Relaxed structures: amorphous Ge36As16Te31Se17

A learned potential made each cell by melting and quenching, and DFT then relaxed it at 0 K.

A cell of the glass, with its volume free (16 As, 36 Ge, 17 Se and 31 Te atoms), relaxed in r2SCAN+rVV10:
100
Lattice="14.3709 0 0 0 14.3709 0 0 0 14.3709" pbc="T T T"
Te 4.571 1.149 0.03
Ge 8.698 11.393 0.261
Ge 10.454 1.009 0.546
Te 1.778 8.725 0.457
Se 9.68 6.743 0.816
Te 8.334 2.717 1.039
Te 2.83 4.59 1.086
Se 5.832 7.953 1.176
Ge 12.124 9.928 1.236
Ge 5.464 3.368 1.342
Se 0.625 1.34 1.421
Ge 2.694 0.152 1.488
Te 6.443 11.996 1.709
Se 11.86 3.629 1.795
As 14.277 5.974 2.15
Se 10.014 10.983 2.15
Ge 2.003 10.817 2.314
Te 13.882 11.919 2.349
Ge 2.296 6.891 2.527
Ge 10.808 5.705 2.614
Ge 1.634 3.014 2.79
Ge 6.457 9.513 2.888
Te 10.869 14.181 2.893
As 12.622 7.421 3.246
Ge 10.994 2.28 3.611
Se 5.482 2.369 3.622
As 8.606 2.772 3.653
As 8.511 8.365 3.827
Se 3.032 13.831 3.769
As 14.154 4.154 3.853
As 7.207 6.201 4.003
Ge 3.293 1.83 4.239
As 9.276 4.974 4.452
Se 4.735 9.782 4.504
Ge 13.784 11.388 4.958
Te 3.45 5.742 5.142
Te 1.199 9.415 5.127
Te 14.175 0.721 5.183
Te 11.294 10.561 5.22
Ge 13.911 7.407 5.405
Se 7.653 12.252 5.36
Ge 0.919 5.348 5.625
Ge 12.087 2.123 5.876
Ge 7.83 8.625 6.222
Ge 6.271 10.513 6.213
As 6.592 6.531 6.448
Se 2.944 2.044 6.6
As 6.647 3.264 6.579
Se 11.347 5.89 6.731
Te 10.128 0.624 6.812
As 13.804 13.107 6.835
Ge 4.32 3.975 6.895
Ge 9.357 12.118 7.164
Ge 11.722 9.414 7.523
Te 1.907 12.696 7.541
Ge 12.334 3.898 7.723
As 12.993 7.358 7.688
As 7.962 4.935 7.798
Te 6.589 1.051 7.961
Te 0.501 4.455 8.082
Te 2.957 7.621 8.284
Te 4.932 11.19 8.266
Te 9.217 9.259 8.377
Ge 1.281 10.231 8.585
Ge 4.102 5.365 8.978
Se 13.429 0.89 9.134
Ge 11.107 0.231 9.257
Te 13.061 10.773 9.313
Se 8.107 12.956 9.581
As 4.787 1.647 9.731
Te 6.547 6.04 9.799
Ge 10.484 12.267 10.011
Ge 11.514 3.9 10.152
Ge 6.906 10.795 10.206
Ge 3.712 13.68 10.151
Te 9.794 2.052 10.619
Ge 3.024 8.349 10.792
Te 10.176 6.054 10.872
Ge 13.9 6.462 10.928
As 14.222 13.814 10.94
As 3.328 4.266 11.084
Se 1.893 10.376 11.057
Te 1.979 0.777 11.62
Te 13.657 3.878 11.629
Te 6.37 2.272 11.79
Ge 11.302 9.282 11.82
Se 5.137 8.415 11.955
Te 5.786 12.686 11.956
As 5.597 4.7 12.088
Te 2.012 6.327 12.187
Ge 11.101 13.009 12.362
Te 8.654 9.615 12.795
Te 12.829 0.487 13.003
Se 12.353 11.096 13.244
Te 12.882 7.547 13.32
Ge 11.114 5.456 13.473
Se 9.081 13.593 13.635
Ge 4.7 11.588 14.049
Ge 4.349 9.134 14.124
Te 2.199 12.409 14.367

A cell of the glass, with its volume free (16 As, 36 Ge, 17 Se and 31 Te atoms), relaxed in r2SCAN+rVV10:
100
Lattice="14.4158 0 0 0 14.4158 0 0 0 14.4158" pbc="T T T"
As 8.42 13.227 0.13
Te 4.096 3.07 0.208
Te 10.418 3.347 0.243
Te 12.134 12.706 0.232
Se 14.071 6.095 0.285
Ge 10.002 5.889 0.557
Ge 14.238 14.15 0.662
Ge 3.04 0.658 1.041
Ge 8.054 2.568 1.034
Ge 1.591 7.44 1.066
Te 5.024 8.236 1.218
Ge 7.476 11.136 1.157
Te 12.18 7.389 1.421
Te 9.703 9.792 1.49
Se 5.059 14.048 1.673
Ge 0.302 9.551 1.768
Te 8.651 0.331 2.293
As 8.406 6.463 2.422
Te 6.898 4.35 2.542
Te 2.824 5.597 2.522
Te 2.182 11.27 2.532
As 1.764 1.546 2.993
As 0.174 14.092 3.101
Te 6.299 11.075 3.475
Se 12.667 1.111 3.562
Se 13.476 4.478 4.028
Ge 12.066 6.394 3.956
Se 12.093 11.73 4.3
Ge 1.08 5.719 4.426
Ge 0.575 8.148 4.416
As 8.707 11.431 4.359
As 9.682 6.1 4.55
Te 9.723 3.507 4.762
Te 5.264 2.086 4.921
Ge 2.89 0.99 5.138
Ge 1.482 11.21 5.081
Ge 12.007 13.922 5.15
Se 12.825 8.04 5.547
Te 3.565 12.855 5.747
Se 2.289 9.024 5.832
Te 9.38 9.359 5.79
Se 9.952 0.351 5.983
Ge 8.205 13.092 6.124
Ge 13.588 11.119 6.241
Te 2.52 4.43 6.254
As 1.123 2.22 6.503
Se 5.551 10.092 6.631
Se 6.635 6.242 6.69
Te 6.415 0.431 6.785
Ge 7.26 8.511 7.119
Ge 10.431 3.912 7.25
Te 13.644 13.698 7.196
Te 10.9 6.508 7.933
Te 12.581 2.843 8.24
As 8.426 3.109 8.327
Ge 3.733 12.801 8.479
Ge 11.132 12.877 8.509
As 0.688 6.397 8.657
Te 8.102 12.504 8.694
Ge 5.74 11.205 8.776
Ge 1.793 2.133 8.92
Ge 7.433 5.444 8.897
Te 11.995 10.37 9.018
Ge 12.959 5.276 9.129
Te 4.132 0.977 9.201
Se 4.08 7.976 9.236
Te 1.56 11.558 9.331
Se 7.866 8.597 9.425
As 5.544 3.817 9.611
Ge 1.794 4.524 9.844
Se 0.311 0.786 10.268
Ge 2.467 9.301 10.355
Ge 5.788 9.281 10.542
Ge 9.971 5.812 10.632
Te 9.339 3.101 10.808
Te 0.318 7.9 10.795
As 3.924 5.074 10.93
Te 11.087 14.167 10.9
Se 12.273 5.429 11.386
Ge 11.497 10.766 11.495
Ge 6.865 3.629 11.667
Se 9.127 11.02 11.995
Te 4.977 12.876 12.044
Se 0.91 4.457 12.127
As 12.865 12.712 12.132
Ge 2.919 3.106 12.205
Ge 1.362 1.089 12.413
Ge 9.053 6.793 12.82
Se 11.861 8.759 12.755
Ge 2.904 9.619 12.779
Te 6.623 5.906 12.989
Ge 9.58 9.131 13.361
Te 0.515 10.388 13.47
Ge 6.391 2.128 13.607
As 3.358 7.384 13.726
As 6.312 9.74 13.895
As 1.879 13.491 13.856
As 4.363 11.204 13.969
Ge 6.194 14.12 13.972
Te 14.019 2.138 14.061

A cell of the glass, with its volume free (16 As, 36 Ge, 17 Se and 31 Te atoms), relaxed in r2SCAN+rVV10:
100
Lattice="14.4127 0 0 0 14.4127 0 0 0 14.4127" pbc="T T T"
As 4.004 5.451 0.167
Se 12.658 5.7 0.154
Se 7.22 9.162 0.171
Ge 13.92 0.629 0.274
As 5.115 3.228 0.282
Ge 12.801 8.057 0.268
Te 10.386 11.299 0.436
Te 10.97 0.594 0.607
As 4.995 9.838 0.674
Ge 10.453 3.235 0.856
Te 0.897 8.808 0.871
Ge 7.084 4.48 1.005
Ge 0.364 5.47 1.452
Te 6.431 14.061 1.693
Ge 11.386 9.389 1.841
Se 14.249 2.864 1.88
Se 8.42 3.106 2.352
Se 14.146 13.5 2.375
Te 4.281 8.03 2.496
Te 2.904 0.731 2.571
Te 6.687 6.67 2.638
Ge 4.885 2.617 2.841
Ge 12.075 3.411 2.824
Ge 11.663 13.644 2.89
As 8.55 14.174 3.225
As 10.144 6.175 3.345
As 9.544 8.552 3.293
As 8.212 11.773 3.49
Te 3.193 4.726 3.623
Se 12.804 10.2 3.626
Te 3.256 11.664 3.596
Ge 0.253 1.032 3.843
Ge 5.868 12.768 3.922
Te 12.665 5.848 3.997
Te 11.792 1.459 4.595
Ge 5.785 4.908 4.572
As 2.036 8.367 5.009
Ge 10.878 9.705 4.987
As 4.033 9.813 5.432
As 9.685 11.846 5.541
Te 7.787 0.77 5.587
Te 9.068 5.289 5.634
Te 0.242 3.595 5.836
Te 3.683 0.714 5.928
Ge 2.45 12.837 5.934
Se 0.265 9.413 6.183
Te 14.282 13.401 6.167
Ge 2.873 4.102 6.304
Te 5.372 6.951 6.417
Ge 5.895 13.506 6.373
Ge 2.727 6.633 6.7
Ge 8.487 7.825 6.748
Ge 11.478 5.773 7.037
Se 8.011 11.009 7.097
Ge 0.129 1.363 7.314
Te 11.173 8.484 7.315
Se 5.95 3.468 7.416
As 3.483 11.18 7.477
Ge 13.893 4.74 8.203
Ge 1.478 9.857 8.174
Te 12.38 2.399 8.513
Te 11.025 13.082 8.737
Ge 5.57 5.417 8.947
As 1.932 1.33 8.987
As 8.071 6.554 8.962
Te 2.187 7.528 9.115
Se 8.819 2.056 9.187
Ge 8.835 11.729 9.234
Ge 6.419 2.093 9.276
Se 5.629 14.239 9.312
Te 1.753 3.882 9.562
Te 10.451 5.712 9.645
Se 5.837 9.55 9.561
Te 13.974 10.717 9.672
Se 0.513 0.022 10.468
Ge 7.697 8.397 10.577
Se 9.576 9.884 10.607
Ge 7.43 13.283 10.574
Ge 12.923 1.259 10.866
Te 3.104 12.277 10.999
Ge 9.077 0.643 11.112
Te 5.466 3.439 11.254
As 11.232 13.851 11.283
Ge 8.263 3.92 11.42
Ge 4.937 10.55 11.548
Ge 1.053 10.897 11.809
Ge 1.608 2.491 12.365
As 4.835 6.593 12.427
Se 12.393 8.64 12.468
Ge 11.738 11.044 12.515
Se 13.463 2.806 12.567
As 1.522 8.608 12.746
Te 6.733 12.087 12.717
Ge 7.069 7.46 12.853
Se 8.508 1.975 12.96
Ge 3.971 8.816 13.068
Te 1.693 5.016 13.435
Te 14.021 12.243 13.45
Te 8.808 5.631 13.718
Te 2.51 0.581 14.201

A cell of the glass, with its volume free (16 As, 36 Ge, 17 Se and 31 Te atoms), relaxed in r2SCAN+rVV10:
100
Lattice="14.3709 0 0 0 14.3709 0 0 0 14.3709" pbc="T T T"
Ge 7.005 0.597 0.054
Te 3.81 11.74 0.133
Ge 3.724 7.184 0.192
As 0.278 11.709 0.446
Ge 11.954 9.349 0.543
Se 5.353 5.418 0.717
Ge 11.125 2.427 0.856
Ge 2.933 14.012 1.029
Se 13.069 3.708 1.221
Ge 9.593 8.221 1.16
Te 4.787 1.454 1.45
Te 0.059 9.271 1.501
Se 11.336 0.181 1.698
Ge 0.135 1.882 1.746
Te 8.828 3.419 1.674
Te 7.591 13.005 1.778
Se 11.374 6.667 1.878
Ge 5.572 11.022 2.076
Te 3.617 8.51 2.516
Te 10.376 10.388 2.787
As 14.193 12.392 2.839
Se 1.841 2.985 2.977
Te 7.691 7.083 3.033
As 13.217 0.324 3.182
As 1.967 13.621 3.262
Ge 5.903 0.011 3.705
Te 4.049 12.264 4.119
As 4.356 6.562 4.157
Ge 11.169 6.858 4.206
Ge 8.995 3.694 4.288
As 7.295 9.286 4.432
Se 13.147 5.693 4.813
Ge 1.545 1.4 4.884
As 11.368 9.246 4.909
Te 11.165 2.362 5.005
Se 7.024 2.801 5.191
As 9.059 5.975 5.173
Te 2.059 6.105 5.325
Te 11.003 12.807 5.524
Se 3.954 1.547 5.555
Ge 5.568 8.024 5.756
Te 7.146 12.51 5.991
Se 0.273 9.659 6.116
Ge 5.381 4.513 6.326
Te 9.159 9.117 6.413
Ge 12.296 4.284 6.516
As 4.053 9.729 6.585
Te 0.462 13.517 6.878
Ge 10.554 0.564 7.031
As 14.319 2.979 7.057
Ge 1.378 7.807 7.186
Se 6.457 6.535 7.385
Ge 9.384 11.764 7.398
Ge 10.17 5.129 7.618
Ge 5.513 11.398 7.662
Ge 4.134 0.599 7.759
Ge 13.04 0.926 7.75
As 3.428 12.653 7.833
Ge 0.036 11.137 8.01
As 6.458 1.202 8.414
Te 13.734 6.84 8.629
As 3.267 8.548 8.595
As 5.842 3.527 8.698
Se 2.401 1.488 9.095
Ge 0.218 4.359 9.069
Te 9.841 3.005 9.258
Se 2.444 5.205 9.257
Te 12.164 11.268 9.257
Te 10.245 7.16 9.429
Ge 1.821 10.304 9.581
Te 6.663 10.26 9.706
Ge 3.677 3.309 9.882
Ge 7.72 4.769 10.067
Te 13.362 0.753 10.365
Te 3.049 12.417 10.396
Te 9.02 13.831 10.709
Ge 6.854 0.956 10.89
As 13.83 3.2 11.177
Te 5.164 6.575 11.173
Ge 11.417 3.686 11.349
Ge 12.681 9.754 11.578
Ge 7.239 12.114 11.554
Ge 10.886 6.063 11.742
Ge 7.947 7.949 11.706
Se 9.748 9.895 11.802
Ge 0.933 6.652 11.918
Te 1.087 9.515 11.972
Te 7.528 3.225 12.318
Se 5.584 13.846 12.35
Te 3.49 2.819 12.429
Ge 4.368 8.734 12.616
Se 10.792 1.922 12.895
Ge 5.285 4.611 12.877
Se 8.976 6.163 13.163
Te 12.868 6.845 13.168
As 8.418 11.002 13.433
Te 12.299 11.789 13.545
Te 0.965 0.556 13.953
Te 6.711 9.02 14.059
Se 1.66 6.072 14.266

A cell of the glass, with its volume free (16 As, 36 Ge, 17 Se and 31 Te atoms), relaxed in r2SCAN+rVV10:
100
Lattice="14.3404 0 0 0 14.3404 0 0 0 14.3404" pbc="T T T"
Ge 2.656 0.144 0.175
Se 1.44 2.313 0.24
Se 5.164 6.054 0.22
Se 5.381 12.78 0.199
Se 2.906 8.86 0.343
As 9.308 12.718 0.356
As 11.727 5.59 0.538
As 13.634 8.768 0.626
Ge 5.99 1.941 0.767
Te 12.568 14.055 0.794
As 9.961 10.433 1.036
Ge 2.056 10.933 1.173
Ge 8.613 4.676 1.293
Ge 6.141 4.296 1.652
Te 12.254 3.382 1.935
Te 1.678 5.439 1.893
Ge 6.366 8.636 1.952
As 12.336 7.383 2.218
Ge 3.912 7.173 2.312
As 14.273 10.479 2.289
Se 8.33 7.181 2.397
Ge 8.091 13.159 2.433
Ge 2.486 14.022 2.551
As 6.287 0.489 2.722
Ge 0.972 2.83 2.838
Se 3.361 11.877 2.969
Te 14.232 14.201 3.067
Te 11.201 11.118 3.257
Te 6.877 10.971 3.382
Ge 0.117 6.8 3.499
Se 9.054 3.643 3.575
Te 3.196 1.612 4.017
Te 5.236 5.027 4.003
Te 1.335 9.042 4.042
Te 9.818 14.138 4.132
Ge 7.947 1.621 4.192
Ge 9.143 9.639 4.225
Ge 7.702 6.102 4.699
Se 5.537 13.562 5.376
Se 14.012 5.782 5.687
Se 6.55 8.186 5.753
Te 12.78 11.553 6.147
Te 10.961 3.274 6.281
Se 10.434 7.711 6.286
Se 8.675 11.067 6.411
Te 13.134 0.012 6.562
Te 6.939 1.723 6.646
Te 2.176 11.922 6.652
Te 3.23 7.725 6.838
Ge 8.385 8.745 7.111
Te 2.981 3.143 7.203
Ge 4.552 12.917 7.315
Ge 0.859 6.929 7.505
Ge 10.668 11.446 7.728
Te 13.29 3.095 7.844
Ge 8.756 3.268 7.767
Ge 0.813 13.679 8.049
Se 5.37 10.731 8.117
As 13.896 8.918 8.245
Se 7.574 5.326 8.291
Ge 11.61 8.037 8.353
Te 9.969 13.824 8.449
Ge 2.982 9.9 8.548
Ge 2.384 1.149 8.741
Ge 3.871 4.976 9.027
As 4.56 0.1 9.283
As 11.369 5.879 9.479
As 8.341 8.881 9.567
Te 1.154 5.32 9.689
As 10.597 9.85 9.682
Ge 8.97 6.485 9.846
Te 14.07 12.311 10.022
Te 9.386 2.277 10.094
Ge 12.045 14.028 10.105
Ge 13.056 2.009 10.292
Ge 5.457 11.132 10.616
Se 3.628 12.817 10.733
Te 14.002 8.77 10.911
Te 1.263 1.875 11.006
Te 7.668 12.629 10.951
Te 4.521 3.292 11.247
Te 4.118 7.603 11.155
Ge 7.485 3.42 11.601
Ge 12.217 6.813 11.577
Ge 1.551 6.922 11.912
Se 11.067 13.568 12.234
Te 8.39 5.849 12.31
As 12.069 3.181 12.373
Ge 3.531 5.319 12.795
Ge 4.285 9.845 12.756
Te 10.358 8.04 12.946
Ge 13.11 12.321 12.941
As 13.45 5.197 13.017
As 4.839 0.497 13.385
Ge 7.354 11.97 13.415
Se 1.788 12.429 13.594
Te 6.868 9.362 13.654
Te 8.284 2.064 13.822
As 11.902 10.171 13.847
Ge 13.274 2.099 14.26

A cell of the glass, with its volume free (16 As, 36 Ge, 17 Se and 31 Te atoms), relaxed in r2SCAN+rVV10:
100
Lattice="14.4489 0 0 0 14.4489 0 0 0 14.4489" pbc="T T T"
Ge 3.068 8.589 0.103
Te 0.473 9.717 0.137
Ge 9.344 11.256 0.166
Te 13.924 4.99 0.3
Ge 5.576 3.732 0.512
Se 3.266 4.426 0.536
Se 6.977 11.151 0.46
Te 10.638 9.001 0.602
As 5.837 1.272 0.958
Te 11.126 1.815 1.112
Te 9.27 4.74 1.234
Ge 1.844 11.708 1.215
As 12.113 13.804 1.582
As 9.717 13.095 1.806
Se 3.751 10.367 1.894
As 6.733 5.365 1.965
Ge 13.119 3.347 2.104
Se 0.642 2.055 2.306
Ge 2.352 4.824 2.911
Te 0.172 8.711 2.871
Ge 9.893 9.163 3.038
Te 3.297 14.388 2.99
Te 4.292 6.838 3.061
Ge 9.7 2.956 3.206
Se 7.576 8.677 3.198
As 1.09 13.019 3.222
Te 7.152 1.389 3.252
Ge 10.158 11.539 3.654
Ge 6.257 3.842 3.869
Ge 2.578 9.146 3.944
Se 3.93 3.149 4.203
Ge 4.699 12.403 4.223
Te 11.986 4.429 4.292
Se 12.361 11.536 4.596
Se 10.988 7.911 4.742
Se 13.316 0.774 4.846
Te 2.238 11.677 5.149
Se 8.283 11.986 5.096
Ge 7.668 9.662 5.334
Ge 5.119 6.912 5.574
Te 0.706 4.57 5.791
Ge 11.958 2.361 5.983
Te 7.116 5.152 5.958
Te 0.245 8.686 6.049
Te 9.544 1.45 6.194
Se 5.534 9.217 6.243
Ge 12.479 13.368 6.163
Ge 2.861 3.306 6.507
Ge 9.604 8.706 6.543
Te 5.639 13.789 6.591
Te 1.915 1.02 7.203
Ge 1.196 6.661 7.303
Ge 10.254 13.563 7.447
Ge 3.618 6.573 7.527
Se 11.927 6.655 7.705
Te 14.361 12.421 7.714
Se 12.9 2.909 8.125
Te 10.813 10.433 8.143
As 9.558 6.83 8.161
As 4.162 4.344 8.3
Ge 7.73 13.288 8.32
Ge 4.061 0.242 8.478
Ge 13.083 8.925 8.499
Te 6.947 10.878 9.079
Te 8.972 3.295 9.421
As 4.044 7.982 9.521
Ge 0.444 5.85 9.557
As 5.642 1.751 9.724
Ge 11.231 2.056 9.651
Te 6.521 7.161 9.797
As 10.996 14.094 9.795
Ge 13.331 13.284 9.946
Ge 12.366 5.599 9.988
As 2.397 4.293 10.056
Ge 9.856 8.378 10.19
As 7.531 0.317 10.391
As 3.801 13.148 10.43
Se 0.308 0.641 11.034
As 3.333 6.307 11.236
Te 12.27 8.203 11.214
Ge 8.203 10.08 11.193
Te 0.011 11.199 11.299
Se 1.114 7.173 11.475
As 4.442 0.734 11.73
Ge 1.684 13.136 11.706
Te 12.127 3.036 11.895
Te 9.789 11.942 12.138
Ge 9.108 3.488 12.156
Te 9.463 6.3 12.209
Ge 6.885 6.335 12.252
As 6.284 13.638 12.273
Te 6.058 3.859 12.353
Te 3.854 10.089 12.398
Ge 6.39 9.765 13.029
Ge 13.62 1.107 13.259
Se 12.593 13.326 13.719
Te 7.822 0.752 13.779
Te 2.504 13.78 14.14
Se 6.268 7.609 14.151
Ge 1.137 2.777 14.377
